Relaxed structures: P4132 Nb3Al2C(110) on Pm-3m KTaO3(110)

1 cell of Nb3Al2C(110) on 3 of KTaO3(110), with [001] along [1-11]; the film is strained by −2.6% and −2.6% in the plane and +1.6% along its normal. The learned potential PET-MAD placed the film on the substrate, for up to three pairs of terminations. DFT then relaxed up to 6 Å on each side of the interface, with the rest of the substrate held and the rest of the film rigid, and the same atoms of each slab alone.

The interface (24 Al, 12 C, 21 K, 36 Nb, 63 O and 21 Ta atoms), relaxed in r2SCAN+rVV10:
177
Lattice="3.982 5.6315 0 -7.9641 5.6315 0 0 0 50.4" pbc="T T F"
O -1.989 3.974 7.634
O 1.993 3.974 7.634
O -1.989 9.606 7.634
K -3.984 5.551 8.4
K -0.002 5.551 8.4
K -3.984 11.183 8.4
O 0 2.581 8.989
O -3.982 8.213 8.989
O 0 8.213 8.989
Ta -1.999 2.902 9.069
Ta 1.983 2.902 9.069
Ta -1.999 8.534 9.069
O -5.972 6.767 10.184
O -1.99 6.767 10.184
O 1.992 6.767 10.184
O -1.994 4.091 10.471
O 1.988 4.091 10.471
O -1.994 9.723 10.471
K -3.984 2.818 11.811
K -0.002 2.818 11.811
O -3.982 5.622 11.795
O 0 5.622 11.795
Ta -5.974 5.68 11.757
Ta -1.992 5.68 11.757
Ta 1.99 5.68 11.757
K -3.984 8.449 11.811
O -3.982 11.254 11.795
O -1.991 1.408 13.172
O -5.973 4.224 13.172
O -1.991 4.224 13.172
O 1.991 4.224 13.172
O -5.973 7.039 13.172
O -1.991 7.039 13.172
K 0 0 14.58
O -3.982 2.816 14.58
Ta -1.991 2.816 14.58
O 0 2.816 14.58
Ta 1.991 2.816 14.58
K -3.982 5.631 14.58
K 0 5.631 14.58
O -3.982 8.447 14.58
Ta -1.991 8.447 14.58
O -1.991 1.408 15.988
O -5.973 4.224 15.988
O -1.991 4.224 15.988
O 1.991 4.224 15.988
O -5.973 7.039 15.988
O -1.991 7.039 15.988
O 0 0 17.396
K -3.982 2.816 17.396
K 0 2.816 17.396
Ta -5.973 5.631 17.396
O -3.982 5.631 17.396
Ta -1.991 5.631 17.396
O 0 5.631 17.396
Ta 1.991 5.631 17.396
K -3.982 8.447 17.396
O -1.991 1.408 18.804
O -5.973 4.224 18.804
O -1.991 4.224 18.804
O 1.991 4.224 18.804
O -5.973 7.039 18.804
O -1.991 7.039 18.804
K 0 0 20.212
O -3.982 2.816 20.212
Ta -1.991 2.816 20.212
O 0 2.816 20.212
Ta 1.991 2.816 20.212
K -3.982 5.631 20.212
K 0 5.631 20.212
O -3.982 8.447 20.212
Ta -1.991 8.447 20.212
O -5.978 4.247 21.597
O 1.994 4.241 21.639
O -1.996 1.426 21.676
O -1.989 4.208 21.676
O -1.992 7.046 21.686
O -5.965 7.059 21.684
K -0.016 2.809 22.998
Ta -5.967 5.598 23.012
Ta -2.005 5.638 23.018
Ta 1.994 5.649 22.994
K -3.99 8.416 22.984
K 0.004 8.432 23.028
O 0.002 0.027 23.066
O -3.977 5.597 23.063
O 0 5.62 23.069
O -2.025 9.68 24.289
O 2.046 4.121 24.402
O -1.982 4.181 24.55
O -5.891 6.905 24.601
O 1.963 6.925 24.593
O -2.033 6.96 24.57
Ta 1.913 2.828 25.744
K -0.061 5.522 25.718
O 0.024 2.673 25.813
K 3.926 5.636 25.797
Ta -2.015 8.498 25.817
Ta -2.026 2.807 25.865
O 0.01 8.438 25.883
K -3.837 5.638 26.007
O -4.009 8.369 26.17
O -5.952 4.575 26.725
O 1.945 4.326 27.109
O -1.74 3.838 27.51
Al 1.633 5.681 28.271
Al -0.561 7.51 28.327
Nb -4.647 8.792 28.446
Nb -6.175 4.452 28.613
Nb -1.449 2.406 29.203
Nb -1.643 5.176 29.25
Al -6.709 7.06 29.375
Al -4.255 6.212 29.542
Al -3.876 3.715 30.117
Al 0.83 3.842 30.11
C -3.506 9.341 30.115
Nb 3.152 5.428 30.503
Nb -2.144 7.735 30.641
Nb 0.485 6.577 30.849
C -1.506 1.663 31.326
C -1.499 5.837 31.363
Nb -4.851 8.257 31.439
Nb -6.149 4.932 31.466
Nb -1.527 3.755 31.853
Nb 0.464 1.727 32.276
Nb -3.497 5.839 32.293
Al 1.239 4.407 32.648
Al -4.261 3.145 32.661
C -5.495 6.603 32.714
Al -2.725 8.39 33.404
Al -4.286 10.43 33.396
Nb -0.872 6.122 33.499
Nb 1.837 7.059 33.499
Nb -5.492 5.155 34.364
Nb -5.499 8.029 34.366
Al -0.299 3.388 34.51
Al -2.732 4.169 34.507
Al 0.138 0.954 35.232
Al -3.166 6.601 35.232
C 0.475 6.592 35.203
Nb 1.837 4.96 35.612
Nb -0.882 8.225 35.615
Nb -3.503 9.409 36.023
Nb -2.158 2.118 36.494
C -5.491 4.48 36.494
Nb -0.873 5.437 36.494
C -5.498 8.708 36.495
Nb -5.494 6.593 36.963
Nb 0.48 3.036 37.374
Nb -3.508 4.516 37.381
Al -0.294 0.349 37.742
Al -2.733 7.204 37.744
C -1.514 3.774 37.784
Al 1.251 5.582 38.473
Al -0.295 7.601 38.477
Nb -4.833 8.932 38.603
Nb -2.177 9.885 38.605
Nb -1.509 2.343 39.45
Nb -1.522 5.209 39.447
Al -4.281 6.192 39.571
Al -6.714 6.996 39.568
Al -3.832 3.76 40.298
Al 0.803 3.795 40.296
C -3.507 9.406 40.361
Nb 3.108 5.417 40.658
Nb -2.153 7.766 40.662
Nb 0.475 6.592 41.162
Nb -6.1 4.983 41.529
Nb -4.894 8.197 41.528
C -1.489 1.627 41.637
C -1.54 5.915 41.634
Nb -1.522 3.772 42.013
Nb 0.504 1.726 42.31
Nb -3.533 5.826 42.308
Al -4.372 3.188 42.727
Al 1.351 4.361 42.729
C -5.502 6.588 42.783

The strained slab of P4132 Nb3Al2C(110) alone (24 Al, 12 C and 36 Nb atoms), relaxed in r2SCAN+rVV10:
72
Lattice="3.982 5.6315 0 -7.9641 5.6315 0 0 0 28" pbc="T T F"
Al 1.385 5.529 6.754
Al -0.251 7.527 6.753
Nb -4.675 8.774 6.976
Nb -2.153 9.913 6.976
Nb -1.338 2.274 7.801
Nb -1.508 5.15 7.8
Al -4.186 6.141 7.852
Al -6.624 6.915 7.853
Al -3.744 3.677 8.53
Al 0.898 3.748 8.531
C -3.415 9.345 8.512
Nb 3.194 5.388 8.91
Nb -2.059 7.669 8.909
Nb 0.568 6.528 9.37
C -1.429 1.611 9.834
Nb -6.057 4.856 9.826
C -1.418 5.814 9.833
Nb -4.754 8.2 9.826
Nb -1.423 3.713 10.315
Nb 0.573 1.641 10.708
Nb -3.42 5.784 10.707
Al -4.182 3.095 11.084
Al 1.335 4.33 11.085
C -5.405 6.528 11.114
Al -2.642 8.323 11.81
Al -4.187 10.366 11.81
Nb -0.795 6.059 11.951
Nb 1.929 6.998 11.952
Nb -5.401 5.091 12.791
Nb -5.408 7.965 12.793
Al -0.208 3.324 12.937
Al -2.641 4.105 12.934
C 0.566 6.528 13.63
Al 0.229 0.89 13.659
Al -3.075 6.537 13.659
Nb 1.928 4.896 14.039
Nb -0.791 8.161 14.042
Nb -3.413 9.345 14.45
Nb -2.068 2.054 14.921
C -5.4 4.416 14.921
Nb -0.782 5.373 14.921
C -5.407 8.644 14.922
Nb -5.404 6.529 15.39
Nb 0.571 2.972 15.801
Nb -3.417 4.452 15.808
Al -0.203 0.285 16.169
C -1.423 3.71 16.212
Al -2.642 7.14 16.171
Al 1.341 5.518 16.9
Al -0.205 7.537 16.904
Nb -4.742 8.868 17.03
Nb -2.087 9.821 17.032
Nb -1.419 2.279 17.877
Nb -1.431 5.145 17.874
Al -4.19 6.128 17.998
Al -6.623 6.932 17.995
Al -3.741 3.696 18.725
Al 0.894 3.731 18.724
C -3.416 9.342 18.788
Nb 3.198 5.353 19.085
Nb -2.062 7.702 19.089
Nb 0.566 6.528 19.589
Nb -6.009 4.919 19.956
Nb -4.803 8.133 19.955
C -1.398 1.563 20.064
C -1.449 5.851 20.061
Nb -1.431 3.708 20.44
Nb 0.595 1.663 20.737
Nb -3.442 5.762 20.735
Al -4.282 3.124 21.154
Al 1.442 4.297 21.156
C -5.411 6.524 21.21

The interface (24 Al, 12 C, 21 K, 36 Nb, 63 O and 21 Ta atoms), relaxed in r2SCAN+rVV10:
177
Lattice="3.982 5.6315 0 -7.9641 5.6315 0 0 0 50.4" pbc="T T F"
O -1.989 3.974 7.345
O 1.993 3.974 7.345
O -1.989 9.606 7.345
K -3.984 5.551 8.111
K -0.002 5.551 8.111
K -3.984 11.183 8.111
O 0 2.581 8.7
O -3.982 8.213 8.7
O 0 8.213 8.7
Ta -1.999 2.902 8.78
Ta 1.983 2.902 8.78
Ta -1.999 8.534 8.78
O -5.972 6.767 9.895
O -1.99 6.767 9.895
O 1.992 6.767 9.895
O -1.994 4.091 10.183
O 1.988 4.091 10.183
O -1.994 9.723 10.183
K -3.984 2.818 11.522
K -0.002 2.818 11.522
O -3.982 5.622 11.506
O 0 5.622 11.506
Ta -5.974 5.68 11.469
Ta -1.992 5.68 11.469
Ta 1.99 5.68 11.469
K -3.984 8.449 11.522
O -3.982 11.254 11.506
O -1.991 1.408 12.883
O -5.973 4.224 12.883
O -1.991 4.224 12.883
O 1.991 4.224 12.883
O -5.973 7.039 12.883
O -1.991 7.039 12.883
K 0 0 14.291
O -3.982 2.816 14.291
Ta -1.991 2.816 14.291
O 0 2.816 14.291
Ta 1.991 2.816 14.291
K -3.982 5.631 14.291
K 0 5.631 14.291
O -3.982 8.447 14.291
Ta -1.991 8.447 14.291
O -1.991 1.408 15.699
O -5.973 4.224 15.699
O -1.991 4.224 15.699
O 1.991 4.224 15.699
O -5.973 7.039 15.699
O -1.991 7.039 15.699
O 0 0 17.107
K -3.982 2.816 17.107
K 0 2.816 17.107
Ta -5.973 5.631 17.107
O -3.982 5.631 17.107
Ta -1.991 5.631 17.107
O 0 5.631 17.107
Ta 1.991 5.631 17.107
K -3.982 8.447 17.107
O -1.991 1.408 18.515
O -5.973 4.224 18.515
O -1.991 4.224 18.515
O 1.991 4.224 18.515
O -5.973 7.039 18.515
O -1.991 7.039 18.515
K 0 0 19.923
O -3.982 2.816 19.923
Ta -1.991 2.816 19.923
O 0 2.816 19.923
Ta 1.991 2.816 19.923
K -3.982 5.631 19.923
K 0 5.631 19.923
O -3.982 8.447 19.923
Ta -1.991 8.447 19.923
O -1.99 1.408 21.333
O 1.996 4.223 21.333
O -1.995 4.194 21.421
O -1.988 7.049 21.418
O -5.964 7.07 21.421
O -1.989 9.847 21.418
Ta 1.989 5.632 22.634
K 0.002 2.817 22.696
K -3.953 8.437 22.714
K -0.025 8.458 22.714
O -0.004 0.019 22.773
O -3.977 5.632 22.793
Ta -2.002 5.598 22.762
O 0.015 5.614 22.772
Ta -5.966 5.666 22.761
O 2.055 4.221 24.112
O 1.942 7.044 24.11
O -6.017 4.281 24.341
O -1.972 4.318 24.318
O -5.978 6.947 24.319
O -1.934 6.982 24.344
Ta -1.985 2.702 25.414
Ta 1.994 2.931 25.416
O 0.008 2.82 25.492
Ta -1.986 8.449 25.479
O -3.971 2.884 25.63
O -3.977 8.377 25.635
K -0.023 0.016 25.802
K 0.035 5.617 25.815
K -3.971 5.632 26.783
O -1.887 1.527 26.899
O 1.91 4.107 26.902
O -1.972 8.462 27.484
Nb 2.102 4.221 28.852
Nb 1.933 7.075 28.853
Al -0.695 8.106 28.881
Al -3.235 8.827 28.886
Al -0.303 5.562 29.558
Al -7.605 5.739 29.557
C -3.953 5.652 29.785
Nb -2.608 4.001 30.108
Nb -5.299 7.3 30.114
Nb 0.029 2.834 30.405
Nb -5.354 4.45 30.829
Nb -2.552 6.849 30.831
C -1.957 2.116 30.938
C 2.015 3.557 30.938
Nb 2.021 5.652 31.439
Nb 0.04 7.753 31.796
Nb -3.962 9.18 31.797
Al -0.733 5.056 32.138
Al -7.171 6.245 32.137
C -1.961 8.467 32.193
Al -3.171 4.634 32.896
Al -4.732 6.667 32.897
Nb -1.324 2.376 33.024
Nb 1.384 3.294 33.024
Nb -5.934 4.27 33.859
Nb -1.969 7.031 33.858
Al 3.246 5.265 34.02
Al 0.797 6.037 34.021
Al -3.612 2.843 34.737
C 0.028 2.834 34.708
Al -4.29 8.459 34.737
Nb -1.329 4.468 35.12
Nb -6.574 6.834 35.117
Nb -3.95 5.651 35.529
Nb -1.319 1.679 35.999
Nb 1.377 3.992 36
C -5.944 4.95 36
C -1.955 6.354 35.999
Nb -1.959 8.467 36.468
Nb 0.028 6.39 36.886
Nb -3.948 10.541 36.879
Al -3.185 3.45 37.262
C 2.022 5.65 37.291
Al -4.719 7.85 37.258
Al 0.806 1.817 37.985
Al -0.744 3.851 37.987
Nb -5.31 5.167 38.122
Nb -2.594 6.134 38.123
Nb -1.988 1.455 38.967
Nb 2.047 4.214 38.965
Al -0.745 8.068 39.084
Al -3.179 8.865 39.081
C -3.955 5.65 39.753
Al -7.576 5.667 39.849
Al -0.328 5.634 39.851
Nb -2.605 4.005 40.163
Nb -5.3 7.294 40.16
Nb 0.029 2.831 40.545
C -1.933 2.142 41.081
C 1.992 3.524 41.076
Nb -5.262 4.605 41.158
Nb -2.641 6.689 41.159
Nb 2.017 5.647 41.538
Nb 0.022 7.74 41.837
Nb -3.943 9.189 41.832
C -1.961 8.463 42.083
Al -0.662 5.067 42.475
Al -7.249 6.228 42.477
Nb 1.368 3.192 43.046
Al -3.187 4.557 43.04
Al -4.722 6.743 43.036
Nb -1.317 2.478 43.054

The strained slab of P4132 Nb3Al2C(110) alone (24 Al, 12 C and 36 Nb atoms), relaxed in r2SCAN+rVV10:
72
Lattice="3.982 5.6315 0 -7.9641 5.6315 0 0 0 28" pbc="T T F"
Al -0.651 8.099 6.927
Al -3.228 8.845 6.927
Nb 2.125 4.276 6.958
Nb 1.961 7.037 6.957
Al -0.306 5.545 7.502
Al -7.554 5.768 7.502
C -3.93 5.657 7.879
Nb -2.593 4.005 8.12
Nb -5.267 7.308 8.12
Nb 0.052 2.841 8.385
Nb -5.352 4.466 8.834
Nb -2.508 6.848 8.834
C -1.932 2.103 8.921
C 2.036 3.578 8.922
Nb 2.043 5.657 9.437
Nb 0.055 7.77 9.792
Nb -3.933 9.175 9.792
Al -0.71 5.058 10.129
Al -7.15 6.256 10.129
C -1.939 8.473 10.201
Al -3.146 4.644 10.9
Al -4.713 6.669 10.9
Nb -1.308 2.388 11.015
Nb 1.411 3.294 11.017
Nb -5.908 4.274 11.862
Nb -1.951 7.04 11.861
Al 3.269 5.271 12.018
Al 0.817 6.044 12.019
Al -3.591 2.849 12.735
C 0.05 2.84 12.705
Al -4.268 8.465 12.735
Nb -1.307 4.473 13.118
Nb -6.552 6.84 13.115
Nb -3.928 5.657 13.526
Nb -1.297 1.685 13.997
Nb 1.399 3.998 13.997
C -5.923 4.957 13.998
C -1.934 6.36 13.997
Nb -1.937 8.473 14.466
Nb 0.05 6.396 14.884
Nb -3.926 10.547 14.876
Al -3.163 3.456 15.26
C 2.044 5.656 15.288
Al -4.697 7.856 15.256
Al 0.828 1.824 15.982
Al -0.722 3.857 15.985
Nb -5.288 5.173 16.119
Nb -2.572 6.14 16.121
Nb -1.967 1.461 16.964
Nb 2.069 4.22 16.963
Al -0.723 8.074 17.082
Al -3.157 8.871 17.078
Al -0.306 5.64 17.849
Al -7.554 5.673 17.846
C -3.933 5.656 17.75
Nb -2.583 4.011 18.161
Nb -5.278 7.3 18.157
Nb 0.051 2.837 18.543
C -1.911 2.148 19.079
C 2.014 3.53 19.073
Nb -5.24 4.611 19.155
Nb -2.62 6.695 19.156
Nb 2.039 5.653 19.536
Nb 0.044 7.746 19.835
Nb -3.921 9.195 19.829
C -1.939 8.469 20.081
Al -0.641 5.073 20.472
Al -7.227 6.234 20.475
Nb 1.39 3.198 21.044
Al -3.165 4.563 21.038
Al -4.7 6.749 21.034
Nb -1.295 2.483 21.052

The interface (24 Al, 12 C, 21 K, 36 Nb, 63 O and 21 Ta atoms), relaxed in r2SCAN+rVV10:
177
Lattice="3.982 5.6315 0 -7.9641 5.6315 0 0 0 48" pbc="T T F"
O -1.989 3.974 6.525
O 1.993 3.974 6.525
O -1.989 9.606 6.525
K -3.984 5.551 7.292
K -0.002 5.551 7.292
K -3.984 11.183 7.292
O 0 2.581 7.88
O -3.982 8.213 7.88
O 0 8.213 7.88
Ta -1.999 2.902 7.96
Ta 1.983 2.902 7.96
Ta -1.999 8.534 7.96
O -5.972 6.767 9.075
O -1.99 6.767 9.075
O 1.992 6.767 9.075
O -1.994 4.091 9.363
O 1.988 4.091 9.363
O -1.994 9.723 9.363
Ta -5.974 5.68 10.649
Ta -1.992 5.68 10.649
Ta 1.99 5.68 10.649
K -3.984 2.818 10.703
K -0.002 2.818 10.703
O -3.982 5.622 10.686
O 0 5.622 10.686
K -3.984 8.449 10.703
O -3.982 11.254 10.686
O -1.991 1.408 12.064
O -5.973 4.224 12.064
O -1.991 4.224 12.064
O 1.991 4.224 12.064
O -5.973 7.039 12.064
O -1.991 7.039 12.064
K 0 0 13.471
O -3.982 2.816 13.471
Ta -1.991 2.816 13.471
O 0 2.816 13.471
Ta 1.991 2.816 13.471
K -3.982 5.631 13.471
K 0 5.631 13.471
O -3.982 8.447 13.471
Ta -1.991 8.447 13.471
O -1.991 1.408 14.879
O -5.973 4.224 14.879
O -1.991 4.224 14.879
O 1.991 4.224 14.879
O -5.973 7.039 14.879
O -1.991 7.039 14.879
O 0 0 16.287
K -3.982 2.816 16.287
K 0 2.816 16.287
Ta -5.973 5.631 16.287
O -3.982 5.631 16.287
Ta -1.991 5.631 16.287
O 0 5.631 16.287
Ta 1.991 5.631 16.287
K -3.982 8.447 16.287
O -1.991 1.408 17.695
O -5.973 4.224 17.695
O -1.991 4.224 17.695
O 1.991 4.224 17.695
O -5.973 7.039 17.695
O -1.991 7.039 17.695
K 0 0 19.103
O -3.982 2.816 19.103
Ta -1.991 2.816 19.103
O 0 2.816 19.103
Ta 1.991 2.816 19.103
K -3.982 5.631 19.103
K 0 5.631 19.103
O -3.982 8.447 19.103
Ta -1.991 8.447 19.103
O -1.986 4.219 20.502
O -5.968 4.274 20.485
O 1.989 4.251 20.498
O -5.987 7.073 20.548
O -1.987 7.085 20.536
O -1.988 1.438 20.572
K -3.956 8.427 21.832
Ta -5.944 5.647 21.863
O -3.983 5.637 21.934
O 0.012 5.643 21.925
O 3.971 5.619 21.928
Ta 1.978 5.671 21.918
K -0.054 2.781 21.957
Ta -1.971 5.508 21.982
K 0.036 8.41 21.965
O 1.896 4.077 23.189
O -1.99 9.788 23.239
O -1.964 4.189 23.315
O -5.971 6.944 23.41
O -1.944 6.948 23.426
O 1.997 6.873 23.549
K -3.857 11.154 24.523
Ta -5.895 8.532 24.619
Ta -2.008 8.45 24.602
K -3.958 5.566 24.735
O -3.979 8.355 24.651
K -0.195 5.405 24.912
O -0.05 8.41 24.876
Ta -2.019 2.452 25.224
O 0.146 2.513 25.178
O 2.123 4.399 25.802
O -5.913 4.286 25.959
O -2.202 4.037 26.321
C 1.135 7.093 26.837
Al 0.639 1.865 27.02
Nb -4.234 3.176 27.076
Al -2.448 7.119 27.223
Nb 2.495 5.471 27.444
Nb -2.765 10.135 27.801
Nb -1.58 2.775 28.254
C -4.807 9.334 28.326
C -4.763 4.92 28.401
Nb -0.091 6.259 28.394
Nb -4.872 7.248 28.673
Nb 1.125 3.751 29.248
Nb -2.857 5.184 29.207
Al 0.362 1.05 29.509
C -0.848 4.496 29.457
Al -2.064 7.94 29.563
Al -3.596 2.678 30.254
Al 1.939 6.279 30.287
Nb -5.499 5.002 30.47
Nb -4.172 9.607 30.453
Nb -0.872 3.066 31.235
Nb -0.831 5.913 31.242
Al -3.609 6.91 31.375
Al -6.055 7.686 31.378
Al -3.18 4.478 32.109
Al 1.482 4.488 32.125
C -2.851 10.119 32.117
Nb -0.215 0.491 32.508
Nb -1.478 8.49 32.505
Nb 1.146 7.306 32.916
C -0.841 2.377 33.387
Nb -5.473 5.647 33.387
C -0.848 6.606 33.388
Nb -4.187 8.966 33.387
Nb -0.845 4.491 33.856
Nb 1.142 2.414 34.274
Nb -2.834 6.565 34.267
Al -3.605 3.874 34.646
Al 1.912 5.106 34.65
C -4.828 7.305 34.679
Al -7.594 5.507 35.375
Al -2.062 9.104 35.373
Nb -1.486 2.153 35.517
Nb -0.207 6.831 35.516
Nb -4.826 5.865 36.342
Nb -4.834 8.747 36.343
Al 0.372 4.103 36.483
Al -2.066 4.879 36.481
Al 0.796 1.668 37.213
Al -2.489 7.314 37.21
C 1.143 7.304 37.192
Nb -4.194 3.303 37.581
Nb 2.501 5.677 37.585
Nb -2.839 10.121 37.973
Nb -1.477 2.859 38.466
C -4.844 5.189 38.458
Nb -0.218 6.12 38.464
C -4.816 9.419 38.462
Nb -4.832 7.304 38.899
Nb 1.169 3.756 39.352
Nb -2.867 5.222 39.351
Al -2.082 7.937 39.749
Al 0.381 1.041 39.752
C -0.849 4.491 39.793
Al -3.602 2.7 40.493
Nb -5.439 4.894 40.489
Al 1.897 6.271 40.496
Nb -4.229 9.719 40.495
Nb -0.95 3.081 41.306
Nb -0.768 5.894 41.311
Al -3.607 6.871 41.516
Al -6.054 7.745 41.515

The strained slab of P4132 Nb3Al2C(110) alone (24 Al, 12 C and 36 Nb atoms), relaxed in r2SCAN+rVV10:
72
Lattice="3.982 5.6315 0 -7.9641 5.6315 0 0 0 28" pbc="T T F"
Al 0.755 1.738 6.814
Al -2.447 7.285 6.814
C 1.145 7.327 6.847
Nb -4.235 3.302 7.277
Nb 2.543 5.722 7.277
Nb -2.838 10.14 7.569
C -4.78 5.234 7.893
C -4.879 9.42 7.892
Nb -1.502 2.833 7.991
Nb -0.19 6.19 7.992
Nb -4.828 7.327 8.403
Nb 1.149 3.801 8.893
Nb -2.842 5.222 8.892
C -0.846 4.512 9.23
Al 0.386 1.079 9.267
Al -2.077 7.943 9.267
Al -3.62 2.707 9.992
Al 1.928 6.316 9.993
Nb -5.457 4.965 10.108
Nb -4.2 9.689 10.108
Nb -0.859 3.088 10.957
Nb -0.833 5.935 10.958
Al -3.614 6.935 11.087
Al -6.043 7.72 11.088
Al -3.176 4.507 11.824
Al 1.484 4.517 11.825
C -2.838 10.142 11.768
Nb -0.214 0.512 12.201
Nb -1.477 8.511 12.198
Nb 1.147 7.327 12.609
C -0.841 2.398 13.08
Nb -5.472 5.668 13.08
C -0.848 6.627 13.081
Nb -4.187 8.987 13.08
Nb -0.844 4.512 13.549
Nb 1.143 2.435 13.967
Nb -2.834 6.586 13.96
Al -3.604 3.895 14.339
Al 1.912 5.126 14.343
C -4.827 7.326 14.372
Al -7.593 5.528 15.068
Al -2.062 9.125 15.066
Nb -1.486 2.174 15.21
Nb -0.207 6.851 15.209
Nb -4.825 5.886 16.035
Nb -4.833 8.768 16.036
Al 0.373 4.124 16.176
Al -2.066 4.9 16.174
Al 0.797 1.689 16.906
Al -2.489 7.335 16.903
C 1.143 7.325 16.885
Nb -4.193 3.324 17.275
Nb 2.501 5.697 17.278
Nb -2.839 10.142 17.666
Nb -1.477 2.88 18.159
C -4.844 5.21 18.151
Nb -0.218 6.141 18.157
C -4.815 9.44 18.155
Nb -4.831 7.325 18.592
Nb 1.17 3.777 19.045
Nb -2.866 5.243 19.044
Al 0.381 1.062 19.445
Al -2.081 7.958 19.443
C -0.848 4.512 19.486
Al -3.602 2.721 20.186
Nb -5.438 4.915 20.183
Al 1.897 6.292 20.189
Nb -4.228 9.739 20.188
Nb -0.95 3.102 20.999
Nb -0.767 5.915 21.004
Al -3.607 6.892 21.209
Al -6.054 7.765 21.208
